Relaxed surfaces of Ge2FeCo5 (P4/mmm)

Miller indices refer to the conventional cell with roughly a = 4.0 Å, c = 5.7 Å. A slab's termination, or an adsorbate's site, needn't be the most stable one. Unless it was free, the lattice is the bulk crystal's, which may come from another functional.

A (112) slab with H added as an adsorbate (20 Co, 4 Fe, 8 Ge and 1 H atoms, net moment 38.7 μB), relaxed in RPBE with the first 16 atoms held:
33
Lattice="5.7539 0 0 0 8.1466 0 0 0 20.2593" pbc="T T F"
Ge 2.877 6.111 5.647
Ge 2.877 2.049 5.671
Fe 0 6.128 5.832
Co 1.458 0.017 5.947
Co 4.296 0.017 5.947
Co 0 2.03 5.865
Co 1.444 4.069 5.923
Co 4.31 4.069 5.923
Co 1.453 6.118 7.837
Co 4.301 6.118 7.837
Ge 0 0.007 7.884
Co 2.877 0 7.876
Co 1.46 2.043 7.857
Co 4.294 2.043 7.857
Ge 0 4.08 7.867
Fe 2.877 4.089 7.861
Co 1.426 0.012 9.919
Co 4.327 0.012 9.919
Fe 0 2.045 9.929
Ge 2.877 2.049 9.872
Co 1.418 4.082 9.903
Co 4.336 4.082 9.903
Co 0 6.124 9.873
Ge 2.877 6.126 9.876
Co 1.416 6.112 11.806
Co 4.338 6.112 11.806
Co 1.481 2.061 11.858
Co 4.273 2.061 11.858
Co 2.877 4.145 11.905
Fe 2.877 8.126 11.965
Ge 0 0.028 12.079
Ge 0 4.057 12.07
H 2.877 1.622 12.828

A (112) slab with H added as an adsorbate (20 Co, 4 Fe, 8 Ge and 1 H atoms, net moment 38.7 μB), relaxed in RPBE with the first 16 atoms held:
33
Lattice="5.7539 0 0 0 8.1466 0 0 0 20.2593" pbc="T T F"
Ge 2.877 6.111 5.647
Ge 2.877 2.049 5.671
Fe 0 6.128 5.832
Co 1.458 0.017 5.947
Co 4.296 0.017 5.947
Co 0 2.03 5.865
Co 1.444 4.069 5.923
Co 4.31 4.069 5.923
Co 1.453 6.118 7.837
Co 4.301 6.118 7.837
Ge 0 0.007 7.884
Co 2.877 0 7.876
Co 1.46 2.043 7.857
Co 4.294 2.043 7.857
Ge 0 4.08 7.867
Fe 2.877 4.089 7.861
Co 1.425 0.018 9.926
Co 4.329 0.018 9.926
Fe 0 2.05 9.91
Ge 2.877 2.051 9.876
Co 1.424 4.091 9.908
Co 4.329 4.091 9.908
Co 0 6.133 9.871
Ge 2.877 6.124 9.877
Co 1.421 6.108 11.808
Co 4.332 6.108 11.809
Co 1.451 2.055 11.852
Co 4.303 2.056 11.852
Fe 2.877 8.118 11.943
Co 2.877 4.117 11.961
Ge 0 0.025 12.107
Ge 0 4.071 12.061
H 2.877 2.518 12.785

A (112) slab with OH added as an adsorbate (20 Co, 4 Fe, 8 Ge, 1 H and 1 O atoms, net moment 39.2 μB), relaxed in RPBE with the first 16 atoms held:
34
Lattice="5.7539 0 0 0 8.1466 0 0 0 20.2593" pbc="T T F"
Ge 2.877 6.111 5.647
Ge 2.877 2.049 5.671
Fe 0 6.128 5.832
Co 1.458 0.017 5.947
Co 4.296 0.017 5.947
Co 0 2.03 5.865
Co 1.444 4.069 5.923
Co 4.31 4.069 5.923
Co 1.453 6.118 7.837
Co 4.301 6.118 7.837
Ge 0 0.007 7.884
Co 2.877 0 7.876
Co 1.46 2.043 7.857
Co 4.294 2.043 7.857
Ge 0 4.08 7.867
Fe 2.877 4.089 7.861
Co 0 6.125 9.85
Co 1.444 0.016 9.929
Co 4.31 0.016 9.929
Fe 0 2.041 9.946
Ge 2.877 2.046 9.875
Co 1.41 4.068 9.909
Co 4.344 4.068 9.909
Ge 2.877 6.12 9.865
Co 1.403 6.109 11.79
Co 4.351 6.109 11.79
Co 1.483 2.103 11.873
Co 4.271 2.103 11.873
Co 2.877 4.189 11.868
Ge 0 0.012 12.011
Fe 2.877 8.055 12.01
Ge 0 4.071 12.083
O 2.877 1.443 13.306
H 2.877 1.469 14.275

A (112) slab with OH added as an adsorbate (20 Co, 4 Fe, 8 Ge, 1 H and 1 O atoms, net moment 39.1 μB), relaxed in RPBE with the first 16 atoms held:
34
Lattice="5.7539 0 0 0 8.1466 0 0 0 20.2593" pbc="T T F"
Ge 2.877 6.111 5.647
Ge 2.877 2.049 5.671
Fe 0 6.128 5.832
Co 1.458 0.017 5.947
Co 4.296 0.017 5.947
Co 0 2.03 5.865
Co 1.444 4.069 5.923
Co 4.31 4.069 5.923
Co 1.453 6.118 7.837
Co 4.301 6.118 7.837
Ge 0 0.007 7.884
Co 2.877 0 7.876
Co 1.46 2.043 7.857
Co 4.294 2.043 7.857
Ge 0 4.08 7.867
Fe 2.877 4.089 7.861
Co 1.442 0.012 9.947
Co 4.293 0.013 9.906
Fe 0.028 2.039 9.917
Ge 2.864 2.047 9.892
Co 1.41 4.071 9.916
Co 4.342 4.082 9.896
Ge 2.87 6.123 9.869
Co 5.751 6.129 9.863
Co 4.355 2.089 11.79
Co 1.404 6.128 11.795
Co 4.311 6.094 11.799
Co 1.495 2.092 11.931
Co 2.901 4.135 11.873
Ge 5.681 8.138 11.988
Ge 0.012 4.089 12.089
Fe 2.911 8.138 12.064
O 2.277 1.111 13.563
H 2.923 1.641 14.06

A (112) slab with OH added as an adsorbate (20 Co, 4 Fe, 8 Ge, 1 H and 1 O atoms, net moment 39.3 μB), relaxed in RPBE with the first 16 atoms held:
34
Lattice="5.7539 0 0 0 8.1466 0 0 0 20.2593" pbc="T T F"
Ge 2.877 6.111 5.647
Ge 2.877 2.049 5.671
Fe 0 6.128 5.832
Co 1.458 0.017 5.947
Co 4.296 0.017 5.947
Co 0 2.03 5.865
Co 1.444 4.069 5.923
Co 4.31 4.069 5.923
Co 1.453 6.118 7.837
Co 4.301 6.118 7.837
Ge 0 0.007 7.884
Co 2.877 0 7.876
Co 1.46 2.043 7.857
Co 4.294 2.043 7.857
Ge 0 4.08 7.867
Fe 2.877 4.089 7.861
Co 1.421 0.024 9.934
Co 4.333 0.024 9.934
Fe 0 2.042 9.921
Ge 2.877 2.045 9.874
Co 1.437 4.075 9.915
Co 4.316 4.075 9.915
Co 0 6.125 9.861
Ge 2.877 6.122 9.857
Co 1.426 6.135 11.797
Co 4.328 6.135 11.797
Co 1.448 2.055 11.858
Co 4.306 2.055 11.858
Fe 2.877 8.106 11.929
Ge 0 4.119 12.006
Co 2.877 4.182 11.996
Ge 0 0.023 12.105
O 2.877 2.617 13.277
H 2.878 2.719 14.242

A (112) slab (20 Co, 4 Fe and 8 Ge atoms, net moment 39.1 μB), relaxed in RPBE with the first 16 atoms held:
32
Lattice="5.7539 0 0 0 8.1466 0 0 0 20.2593" pbc="T T F"
Ge 2.877 6.111 5.647
Ge 2.877 2.049 5.671
Fe 0 6.128 5.832
Co 1.458 0.017 5.947
Co 4.296 0.017 5.947
Co 0 2.03 5.865
Co 1.444 4.069 5.923
Co 4.31 4.069 5.923
Co 1.453 6.118 7.837
Co 4.301 6.118 7.837
Ge 0 0.007 7.884
Co 2.877 0 7.876
Co 1.46 2.043 7.857
Co 4.294 2.043 7.857
Ge 0 4.08 7.867
Fe 2.877 4.089 7.861
Co 1.423 0.014 9.923
Co 4.331 0.014 9.923
Fe 0 2.041 9.904
Ge 2.877 2.053 9.892
Co 1.414 4.088 9.903
Co 4.34 4.088 9.903
Co 0 6.13 9.874
Ge 2.877 6.124 9.877
Co 1.436 2.062 11.843
Co 4.319 2.063 11.843
Co 1.412 6.114 11.812
Co 4.342 6.114 11.812
Fe 2.877 0.007 11.919
Co 2.877 4.106 11.885
Ge 0 0.025 12.107
Ge 0 4.077 12.088
